Relaxed structures from a DFT study of B2H6 adsorbed on hydroxylated anatase TiO2(001), with 4.7 terminal OH per nm²

They can include metastable forms and reference structures, such as a clean host or a free molecule. Learned potentials proposed many of the starting structures, and made any amorphous part.

A slab (B2H18O78Ti36), relaxed in r2SCAN+rVV10 with the first 63 atoms held:
134
Lattice="11.3252 0 0 0 11.3252 0 0 0 33" pbc="T T F"
H 8.209 0.358 5
H 1.219 0.565 5.51
H 5.074 3.08 5.616
O 7.602 0.597 5.709
H 11.316 2.146 5.725
O 0.296 0.587 5.818
O 3.492 0.589 5.821
H 3.692 1.567 5.768
H 7.426 2.144 5.76
O 11.254 3.138 5.788
O 4.137 3.077 5.883
O 7.269 3.125 5.881
O 0.017 5.879 6.621
O 3.733 5.895 6.627
O 7.56 5.909 6.598
O 11.28 9.149 6.622
O 3.805 9.166 6.598
O 7.571 9.197 6.658
Ti 11.31 4.165 7.205
Ti 3.755 10.856 7.22
Ti 7.536 10.867 7.233
Ti 3.772 4.221 7.28
Ti 7.527 4.213 7.252
Ti 11.322 10.812 7.269
Ti -0.001 7.499 7.414
Ti 3.772 7.538 7.405
Ti 7.549 7.511 7.417
O 9.453 11.131 7.65
O 5.666 11.151 7.643
O 1.909 3.917 7.657
O 9.411 4.004 7.693
O 5.644 4.198 7.778
O 5.663 7.532 7.775
O 9.434 7.519 7.785
O 1.884 7.566 7.78
O 1.871 10.9 7.752
O 3.765 3.738 9.233
O 7.541 3.722 9.218
O 11.323 3.737 9.187
O 7.551 11.246 9.197
O 11.315 11.25 9.237
O 3.781 11.277 9.204
O 3.774 7.502 9.328
O 7.546 7.479 9.333
O 11.324 7.494 9.337
Ti 1.874 3.714 9.639
Ti 9.431 3.734 9.633
Ti 5.655 11.305 9.639
Ti 9.438 11.298 9.65
Ti 5.659 3.75 9.663
Ti 1.887 7.501 9.727
Ti 5.658 7.518 9.728
Ti 9.437 7.51 9.728
Ti 1.89 11.271 9.658
O 1.877 1.839 10.058
O 5.665 1.846 10.059
O 9.434 1.844 10.06
O 1.883 5.615 10.093
O 5.657 5.631 10.125
O 9.435 5.617 10.103
O 1.894 9.389 10.119
O 5.66 9.404 10.093
O 9.427 9.398 10.096
O 5.653 11.287 11.605
O 9.441 11.295 11.638
O 1.871 3.721 11.673
O 5.669 3.722 11.694
O 9.429 3.725 11.678
O 1.889 7.51 11.673
O 5.657 7.518 11.699
O 9.428 7.509 11.687
O 1.88 11.292 11.654
Ti 1.886 9.411 12.039
Ti 5.657 9.41 12.031
Ti 9.43 9.415 12.029
Ti 5.659 1.83 12.08
Ti 1.882 1.857 12.107
Ti 9.432 1.868 12.094
Ti 1.879 5.609 12.098
Ti 5.668 5.589 12.126
Ti 9.431 5.603 12.126
O 3.771 9.416 12.438
O 7.544 9.407 12.425
O 11.322 9.378 12.427
O 3.767 1.839 12.524
O 7.554 1.814 12.512
O 11.312 1.815 12.547
O 3.776 5.614 12.531
O 11.322 5.597 12.542
O 7.54 5.619 12.575
O 5.669 1.437 13.978
O 1.893 6.018 13.999
O 1.881 9.42 13.993
O 9.435 9.434 13.976
O 5.659 9.481 13.982
O 1.884 1.68 14.077
O 9.416 1.719 14.094
O 5.632 5.79 14.114
O 9.45 5.874 14.066
Ti 7.545 9.408 14.347
Ti 11.319 9.397 14.341
Ti 3.772 9.432 14.357
Ti 3.788 1.41 14.496
Ti 7.545 1.393 14.485
Ti 11.315 1.43 14.519
Ti 0.006 6.083 14.513
Ti 3.772 6.097 14.482
Ti 7.556 6.06 14.56
O 3.805 7.778 15.114
O 7.527 7.78 15.126
O 11.306 7.789 15.144
O 7.593 11.058 15.141
O 11.322 11.092 15.099
O 3.722 11.062 15.172
O 4.04 2.485 15.893
O 7.185 2.513 15.898
O 0.21 5.014 15.905
O 3.441 4.969 15.909
O 11.312 2.46 16.048
H 3.845 3.468 15.957
H 0.074 4.034 16.039
O 7.614 5.058 15.996
H 7.551 4.068 16.057
H 6.251 2.508 16.172
H 2.515 4.982 16.205
H 0.28 2.053 16.874
H 2.723 1.091 17.538
H 0.808 0.404 17.838
H 2.053 2.949 18.138
B 1.901 0.437 18.318
B 2.667 1.993 18.497
H 2.437 10.758 18.658
H 3.746 2.093 18.98
H 1.917 1.276 19.321

A slab (B2H18O78Ti36), relaxed in r2SCAN+rVV10 with the first 63 atoms held:
134
Lattice="11.3252 0 0 0 11.3252 0 0 0 33" pbc="T T F"
H 8.209 0.358 5
H 1.219 0.565 5.51
H 5.074 3.08 5.616
O 7.602 0.597 5.709
H 11.316 2.146 5.725
O 0.296 0.587 5.818
O 3.492 0.589 5.821
H 3.692 1.567 5.768
H 7.426 2.144 5.76
O 11.254 3.138 5.788
O 4.137 3.077 5.883
O 7.269 3.125 5.881
O 0.017 5.879 6.621
O 3.733 5.895 6.627
O 7.56 5.909 6.598
O 11.28 9.149 6.622
O 3.805 9.166 6.598
O 7.571 9.197 6.658
Ti 11.31 4.165 7.205
Ti 3.755 10.856 7.22
Ti 7.536 10.867 7.233
Ti 3.772 4.221 7.28
Ti 7.527 4.213 7.252
Ti 11.322 10.812 7.269
Ti -0.001 7.499 7.414
Ti 3.772 7.538 7.405
Ti 7.549 7.511 7.417
O 9.453 11.131 7.65
O 5.666 11.151 7.643
O 1.909 3.917 7.657
O 9.411 4.004 7.693
O 5.644 4.198 7.778
O 5.663 7.532 7.775
O 9.434 7.519 7.785
O 1.884 7.566 7.78
O 1.871 10.9 7.752
O 3.765 3.738 9.233
O 7.541 3.722 9.218
O 11.323 3.737 9.187
O 7.551 11.246 9.197
O 11.315 11.25 9.237
O 3.781 11.277 9.204
O 3.774 7.502 9.328
O 7.546 7.479 9.333
O 11.324 7.494 9.337
Ti 1.874 3.714 9.639
Ti 9.431 3.734 9.633
Ti 5.655 11.305 9.639
Ti 9.438 11.298 9.65
Ti 5.659 3.75 9.663
Ti 1.887 7.501 9.727
Ti 5.658 7.518 9.728
Ti 9.437 7.51 9.728
Ti 1.89 11.271 9.658
O 1.877 1.839 10.058
O 5.665 1.846 10.059
O 9.434 1.844 10.06
O 1.883 5.615 10.093
O 5.657 5.631 10.125
O 9.435 5.617 10.103
O 1.894 9.389 10.119
O 5.66 9.404 10.093
O 9.427 9.398 10.096
O 5.647 11.286 11.607
O 9.444 11.295 11.638
O 1.872 3.722 11.671
O 5.671 3.722 11.693
O 9.426 3.725 11.677
O 1.888 7.51 11.672
O 5.659 7.518 11.699
O 9.427 7.509 11.687
O 1.88 11.292 11.656
Ti 1.886 9.412 12.04
Ti 5.658 9.409 12.03
Ti 9.429 9.415 12.029
Ti 5.656 1.83 12.082
Ti 1.885 1.859 12.107
Ti 9.431 1.867 12.095
Ti 1.88 5.609 12.097
Ti 5.668 5.588 12.125
Ti 9.429 5.602 12.125
O 3.77 9.41 12.437
O 7.545 9.409 12.424
O 11.321 9.371 12.429
O 3.766 1.845 12.527
O 7.554 1.809 12.51
O 11.313 1.82 12.547
O 3.777 5.614 12.529
O 11.32 5.595 12.54
O 7.54 5.621 12.575
O 5.669 1.445 13.979
O 1.893 6.015 13.996
O 1.879 9.422 13.998
O 9.435 9.433 13.977
O 5.66 9.477 13.982
O 1.884 1.698 14.079
O 9.414 1.722 14.093
O 5.632 5.785 14.115
O 9.45 5.865 14.067
Ti 7.544 9.407 14.348
Ti 11.317 9.391 14.34
Ti 3.774 9.428 14.355
Ti 3.788 1.422 14.507
Ti 7.544 1.393 14.483
Ti 11.318 1.441 14.517
Ti 0.006 6.074 14.509
Ti 3.772 6.093 14.481
Ti 7.555 6.056 14.561
O 3.806 7.773 15.11
O 7.529 7.777 15.124
O 11.303 7.781 15.136
O 7.593 11.057 15.139
O 11.316 11.101 15.082
O 3.725 11.064 15.155
O 4.048 2.489 15.901
O 7.19 2.509 15.902
O 0.219 5.003 15.901
O 3.428 4.973 15.911
H 3.847 3.469 15.972
O 7.613 5.055 15.997
O 11.318 2.447 16.066
H 0.079 4.029 16.057
H 7.547 4.064 16.056
H 6.256 2.499 16.179
H 2.495 4.98 16.185
H 0.011 1.996 16.919
H 1.846 10.852 16.955
H 0.307 9.67 17.608
H 3.188 9.481 17.663
B 2.69 10.531 17.916
B 0.945 10.637 17.878
H 0.409 0.345 18.143
H 3.333 0.162 18.198
H 1.772 10.346 18.85

A slab (B2H18O78Ti36), relaxed in r2SCAN+rVV10 with the first 63 atoms held:
134
Lattice="11.3252 0 0 0 11.3252 0 0 0 33" pbc="T T F"
H 8.209 0.358 5
H 1.219 0.565 5.51
H 5.074 3.08 5.616
O 7.602 0.597 5.709
H 11.316 2.146 5.725
O 0.296 0.587 5.818
O 3.492 0.589 5.821
H 3.692 1.567 5.768
H 7.426 2.144 5.76
O 11.254 3.138 5.788
O 4.137 3.077 5.883
O 7.269 3.125 5.881
O 0.017 5.879 6.621
O 3.733 5.895 6.627
O 7.56 5.909 6.598
O 11.28 9.149 6.622
O 3.805 9.166 6.598
O 7.571 9.197 6.658
Ti 11.31 4.165 7.205
Ti 3.755 10.856 7.22
Ti 7.536 10.867 7.233
Ti 3.772 4.221 7.28
Ti 7.527 4.213 7.252
Ti 11.322 10.812 7.269
Ti -0.001 7.499 7.414
Ti 3.772 7.538 7.405
Ti 7.549 7.511 7.417
O 9.453 11.131 7.65
O 5.666 11.151 7.643
O 1.909 3.917 7.657
O 9.411 4.004 7.693
O 5.644 4.198 7.778
O 5.663 7.532 7.775
O 9.434 7.519 7.785
O 1.884 7.566 7.78
O 1.871 10.9 7.752
O 3.765 3.738 9.233
O 7.541 3.722 9.218
O 11.323 3.737 9.187
O 7.551 11.246 9.197
O 11.315 11.25 9.237
O 3.781 11.277 9.204
O 3.774 7.502 9.328
O 7.546 7.479 9.333
O 11.324 7.494 9.337
Ti 1.874 3.714 9.639
Ti 9.431 3.734 9.633
Ti 5.655 11.305 9.639
Ti 9.438 11.298 9.65
Ti 5.659 3.75 9.663
Ti 1.887 7.501 9.727
Ti 5.658 7.518 9.728
Ti 9.437 7.51 9.728
Ti 1.89 11.271 9.658
O 1.877 1.839 10.058
O 5.665 1.846 10.059
O 9.434 1.844 10.06
O 1.883 5.615 10.093
O 5.657 5.631 10.125
O 9.435 5.617 10.103
O 1.894 9.389 10.119
O 5.66 9.404 10.093
O 9.427 9.398 10.096
O 5.653 11.287 11.605
O 9.441 11.295 11.638
O 1.871 3.721 11.673
O 5.669 3.722 11.694
O 9.429 3.725 11.678
O 1.89 7.51 11.672
O 5.657 7.518 11.699
O 9.428 7.509 11.687
O 1.88 11.292 11.654
Ti 1.886 9.411 12.039
Ti 5.658 9.41 12.031
Ti 9.43 9.415 12.029
Ti 5.659 1.83 12.08
Ti 1.882 1.857 12.107
Ti 9.432 1.868 12.094
Ti 1.879 5.609 12.098
Ti 5.668 5.589 12.125
Ti 9.431 5.604 12.126
O 3.771 9.417 12.438
O 7.545 9.407 12.424
O 11.322 9.377 12.427
O 3.767 1.839 12.524
O 7.555 1.813 12.512
O 11.312 1.815 12.547
O 3.776 5.614 12.531
O 11.321 5.597 12.542
O 7.54 5.619 12.575
O 5.669 1.437 13.978
O 1.893 6.018 13.998
O 1.881 9.419 13.993
O 9.435 9.433 13.976
O 5.659 9.481 13.982
O 1.884 1.68 14.077
O 9.416 1.72 14.094
O 5.632 5.79 14.114
O 9.45 5.874 14.065
Ti 7.545 9.408 14.347
Ti 11.32 9.397 14.341
Ti 3.772 9.432 14.357
Ti 3.788 1.409 14.496
Ti 7.545 1.393 14.485
Ti 11.315 1.43 14.519
Ti 0.006 6.083 14.513
Ti 3.771 6.097 14.481
Ti 7.556 6.06 14.56
O 3.806 7.778 15.114
O 7.527 7.78 15.126
O 11.306 7.789 15.145
O 7.593 11.058 15.14
O 11.322 11.091 15.097
O 3.722 11.062 15.173
O 4.04 2.485 15.893
O 7.185 2.513 15.898
O 0.209 5.013 15.904
O 3.44 4.968 15.908
O 11.313 2.46 16.048
H 3.845 3.468 15.958
H 0.074 4.033 16.037
O 7.614 5.058 15.996
H 7.55 4.067 16.057
H 6.251 2.508 16.173
H 2.514 4.981 16.203
H 0.3 2.059 16.871
H 2.744 1.064 17.534
H 0.831 0.359 17.805
H 2.046 2.912 18.137
B 1.917 0.397 18.299
B 2.667 1.96 18.497
H 2.458 10.721 18.639
H 3.739 2.07 18.992
H 1.915 1.23 19.308

A slab (B2H18O78Ti36), relaxed in r2SCAN+rVV10 with the first 63 atoms held:
134
Lattice="11.3252 0 0 0 11.3252 0 0 0 33" pbc="T T F"
H 8.209 0.358 5
H 1.219 0.565 5.51
H 5.074 3.08 5.616
O 7.602 0.597 5.709
H 11.316 2.146 5.725
O 0.296 0.587 5.818
O 3.492 0.589 5.821
H 3.692 1.567 5.768
H 7.426 2.144 5.76
O 11.254 3.138 5.788
O 4.137 3.077 5.883
O 7.269 3.125 5.881
O 0.017 5.879 6.621
O 3.733 5.895 6.627
O 7.56 5.909 6.598
O 11.28 9.149 6.622
O 3.805 9.166 6.598
O 7.571 9.197 6.658
Ti 11.31 4.165 7.205
Ti 3.755 10.856 7.22
Ti 7.536 10.867 7.233
Ti 3.772 4.221 7.28
Ti 7.527 4.213 7.252
Ti 11.322 10.812 7.269
Ti -0.001 7.499 7.414
Ti 3.772 7.538 7.405
Ti 7.549 7.511 7.417
O 9.453 11.131 7.65
O 5.666 11.151 7.643
O 1.909 3.917 7.657
O 9.411 4.004 7.693
O 5.644 4.198 7.778
O 5.663 7.532 7.775
O 9.434 7.519 7.785
O 1.884 7.566 7.78
O 1.871 10.9 7.752
O 3.765 3.738 9.233
O 7.541 3.722 9.218
O 11.323 3.737 9.187
O 7.551 11.246 9.197
O 11.315 11.25 9.237
O 3.781 11.277 9.204
O 3.774 7.502 9.328
O 7.546 7.479 9.333
O 11.324 7.494 9.337
Ti 1.874 3.714 9.639
Ti 9.431 3.734 9.633
Ti 5.655 11.305 9.639
Ti 9.438 11.298 9.65
Ti 5.659 3.75 9.663
Ti 1.887 7.501 9.727
Ti 5.658 7.518 9.728
Ti 9.437 7.51 9.728
Ti 1.89 11.271 9.658
O 1.877 1.839 10.058
O 5.665 1.846 10.059
O 9.434 1.844 10.06
O 1.883 5.615 10.093
O 5.657 5.631 10.125
O 9.435 5.617 10.103
O 1.894 9.389 10.119
O 5.66 9.404 10.093
O 9.427 9.398 10.096
O 5.65 11.287 11.609
O 9.441 11.294 11.637
O 1.873 3.721 11.672
O 5.665 3.723 11.693
O 9.431 3.724 11.678
O 1.886 7.511 11.672
O 5.658 7.517 11.698
O 9.43 7.508 11.687
O 1.881 11.293 11.655
Ti 1.885 9.412 12.04
Ti 5.656 9.41 12.031
Ti 9.431 9.414 12.028
Ti 5.652 1.832 12.082
Ti 1.886 1.859 12.107
Ti 9.434 1.865 12.095
Ti 1.88 5.61 12.097
Ti 5.666 5.59 12.125
Ti 9.433 5.601 12.125
O 3.769 9.412 12.436
O 7.545 9.402 12.423
O 11.321 9.379 12.43
O 3.765 1.838 12.532
O 7.553 1.813 12.503
O 11.315 1.815 12.549
O 3.776 5.616 12.53
O 11.322 5.596 12.541
O 7.541 5.615 12.575
O 5.671 1.467 13.987
O 1.893 6.025 13.995
O 1.878 9.429 13.995
O 9.434 9.429 13.975
O 5.661 9.471 13.98
O 1.884 1.698 14.084
O 9.413 1.704 14.088
O 5.63 5.787 14.113
O 9.452 5.868 14.066
Ti 7.545 9.394 14.345
Ti 11.316 9.401 14.345
Ti 3.772 9.432 14.355
Ti 0.001 1.436 14.52
Ti 3.786 1.419 14.52
Ti 7.543 1.389 14.471
Ti 0.008 6.085 14.51
Ti 3.77 6.099 14.482
Ti 7.555 6.047 14.556
O 3.804 7.779 15.116
O 7.525 7.767 15.122
O 11.306 7.79 15.143
O 7.589 11.054 15.13
O 11.305 11.099 15.101
O 3.74 11.06 15.162
O 4.042 2.484 15.915
O 7.242 2.477 15.928
O 0.225 5.016 15.903
O 3.427 4.974 15.906
O 11.293 2.47 16.049
H 3.85 3.464 15.979
H 0.074 4.04 16.044
O 7.615 5.037 15.988
H 7.571 4.046 16.054
H 6.316 2.466 16.228
H 2.493 4.977 16.178
H 11.124 2.042 16.899
H 9.451 9.52 17.023
H 8.945 0.172 17.242
B 8.848 10.272 17.722
H 10.802 0.538 17.999
H 7.722 10.07 18.036
B 9.662 0.372 18.316
H 9.559 10.497 18.819
H 9.095 1.144 19.017
